Relaxed structures from a DFT study of the aqueous oxidation of the Si-Si bond of Si(SiH3)2(OH)-SiH3 (a cluster model of silicon) by H2O2; no further explicit waters, one-step oxidation

They can include metastable forms and fragments. Learned potentials proposed many of the starting structures.

The reactants' complex (12 H, 3 O and 4 Si atoms, singlet), relaxed in B3LYP-D4 in a continuum of water:
19
pbc="F F F"
O 1.016 1.068 0.717
Si 0.317 -0.398 0.238
Si 1.261 -2.195 1.431
Si -1.969 -0.19 0.739
Si 0.602 -0.735 -2.074
O -0.3 3.392 0.266
O -0.607 3.207 -1.128
H 1.974 1.179 0.602
H 1.066 -2.02 2.895
H 2.718 -2.302 1.156
H 0.601 -3.458 1.006
H -2.659 -1.441 0.33
H -2.56 0.953 -0.008
H -2.181 0.028 2.194
H 2.047 -0.761 -2.426
H -0.005 -2.038 -2.456
H -0.055 0.347 -2.853
H -1.487 2.79 -1.104
H 0.223 2.574 0.475

The products' complex (12 H, 3 O and 4 Si atoms, singlet), relaxed in B3LYP-D4 in a continuum of water:
19
pbc="F F F"
O -0.691 0.886 1.43
Si 0.454 -0.032 0.671
Si -0.444 -2.148 0.133
Si 2.322 -0.098 2.092
Si 0.486 1.123 -2.267
O 0.927 0.689 -0.741
O -2.946 1.081 -0.06
H -3.094 0.237 -0.516
H 0.516 -2.949 -0.673
H -1.7 -1.995 -0.653
H -0.761 -2.908 1.372
H 3.411 -0.892 1.462
H 2.829 1.276 2.356
H 1.969 -0.733 3.39
H -0.392 2.318 -2.22
H 1.715 1.433 -3.032
H -0.244 0.005 -2.917
H -2.805 1.722 -0.775
H -1.553 0.985 0.947
